Relaxed structures: R-3m Bi3Se4(0001) on Fm-3m Rh(110)

5 cells of Bi3Se4(0001) on 8 of Rh(110), with [10-10] along [001]; the film is strained by +1.3% and −0.8% in the plane and −0.3% along its normal. The learned potential PET-MAD placed the film on the substrate, for up to three pairs of terminations. DFT then relaxed up to 6 Å on each side of the interface, with the rest of the substrate held and the rest of the film rigid, and the same atoms of each slab alone.

The interface (15 Bi, 72 Rh and 20 Se atoms), relaxed in r2SCAN+rVV10:
107
Lattice="0 7.589 0 -10.7325 -3.7945 0 0 0 35.84" pbc="T T F"
Rh -10.727 -0.002 6.605
Rh -8.044 -0.002 6.605
Rh -5.361 -0.003 6.605
Rh -2.678 -0.003 6.605
Rh -10.727 3.792 6.605
Rh -8.044 3.792 6.605
Rh -5.361 3.792 6.605
Rh -2.678 3.792 6.605
Rh -9.389 -1.897 7.808
Rh -6.706 -1.897 7.808
Rh -9.389 1.897 7.808
Rh -6.706 1.897 7.808
Rh -4.023 1.897 7.808
Rh -1.34 1.897 7.808
Rh -4.023 5.692 7.808
Rh -1.34 5.692 7.808
Rh -10.731 -3.793 9.168
Rh -10.731 0.001 9.168
Rh -8.047 0.001 9.168
Rh -5.364 0.001 9.168
Rh -2.681 0.001 9.168
Rh -8.047 3.796 9.168
Rh -5.364 3.796 9.168
Rh -2.681 3.796 9.168
Rh -9.39 -1.897 10.538
Rh -6.707 -1.897 10.538
Rh -9.39 1.897 10.538
Rh -6.707 1.897 10.538
Rh -4.024 1.897 10.538
Rh -1.341 1.897 10.538
Rh -4.024 5.692 10.538
Rh -1.341 5.692 10.538
Rh -8.049 0 11.834
Rh -5.366 0 11.834
Rh -2.683 0 11.834
Rh 0 0 11.834
Rh -8.049 3.794 11.834
Rh -5.366 3.794 11.834
Rh -2.683 3.795 11.834
Rh 0 3.795 11.834
Rh -9.391 -1.899 13.167
Rh -6.705 -1.895 13.169
Rh -9.399 1.901 13.176
Rh -6.704 1.891 13.18
Rh -4.02 1.894 13.159
Rh -1.344 1.897 13.189
Rh -4.032 5.688 13.176
Rh -1.35 5.684 13.183
Rh -8.054 -0.003 14.516
Rh -5.386 0.012 14.535
Rh -0.016 0.001 14.545
Rh -8.048 3.792 14.485
Rh -5.359 3.781 14.521
Rh -10.713 0.016 14.56
Rh -2.687 -0.007 14.553
Rh -2.674 3.799 14.563
Rh -9.389 -1.892 15.832
Rh -6.678 -1.929 15.816
Rh -9.38 1.923 15.83
Rh -6.744 1.911 15.838
Rh -4.042 1.893 15.799
Rh -4.014 5.688 15.826
Rh -1.342 1.91 15.866
Rh -1.325 5.677 15.877
Rh -10.707 3.779 17.242
Rh -8.01 3.795 17.167
Rh -10.605 0.031 17.332
Rh -2.761 -0.002 17.285
Rh -5.376 3.754 17.254
Rh -5.73 0.014 17.447
Rh -2.649 3.791 17.476
Se -8.027 -1.154 17.729
Rh -8.172 1.278 18.146
Se -4.246 1.773 18.262
Se -1.047 1.896 18.335
Se -4.308 5.771 18.279
Bi -1.272 5.749 18.893
Se -9.272 3.194 19.158
Bi -6.291 3.685 19.87
Bi -9.711 -0.004 20.039
Bi -6.426 0.584 20.15
Bi -3.123 3.429 20.412
Se -10.593 -2.292 22.718
Se -8.461 1.529 22.703
Se -4.14 1.519 22.702
Se -6.285 5.338 22.734
Se -2.059 5.291 22.663
Bi -8.457 -0.994 24.233
Bi -4.164 -0.994 24.233
Bi -10.603 2.8 24.233
Bi -6.311 2.8 24.233
Bi -2.018 2.8 24.233
Se -10.604 0.292 25.859
Se -6.311 0.292 25.859
Se -2.018 0.292 25.859
Se -8.457 4.086 25.859
Se -4.165 4.086 25.859
Bi -10.602 -2.211 27.838
Bi -6.309 -2.211 27.838
Bi -8.455 1.584 27.838
Bi -4.162 1.584 27.838
Bi -2.016 5.378 27.838
Se -8.458 -0.938 29.224
Se -4.165 -0.938 29.224
Se -10.604 2.857 29.224
Se -6.311 2.857 29.224
Se -2.018 2.857 29.224

The strained slab of R-3m Bi3Se4(0001) alone (15 Bi and 20 Se atoms), relaxed in r2SCAN+rVV10:
35
Lattice="0 7.589 0 -10.7325 -3.7945 0 0 0 23.04" pbc="T T F"
Se -8.49 -1.125 6.578
Se -4.197 -1.125 6.578
Se -10.636 2.669 6.578
Se -6.343 2.669 6.578
Se -2.05 2.669 6.578
Bi -10.647 0.174 7.937
Bi -6.354 0.174 7.937
Bi -2.061 0.174 7.937
Bi -8.501 3.968 7.937
Bi -4.208 3.968 7.937
Se -10.645 -2.345 9.917
Se -8.498 1.449 9.917
Se -4.205 1.449 9.917
Se -6.352 5.244 9.917
Se -2.059 5.244 9.917
Bi -8.511 -1.045 11.517
Bi -4.218 -1.044 11.517
Bi -10.657 2.75 11.517
Bi -6.364 2.75 11.517
Bi -2.071 2.75 11.517
Se -10.658 0.242 13.143
Se -6.365 0.241 13.143
Se -2.072 0.242 13.143
Se -8.511 4.036 13.143
Se -4.218 4.036 13.143
Bi -10.656 -2.261 15.122
Bi -8.509 1.533 15.122
Bi -4.216 1.533 15.122
Bi -6.363 5.328 15.122
Bi -2.07 5.328 15.122
Se -8.512 -0.988 16.508
Se -4.219 -0.988 16.508
Se -10.659 2.807 16.508
Se -6.365 2.807 16.508
Se -2.072 2.807 16.508
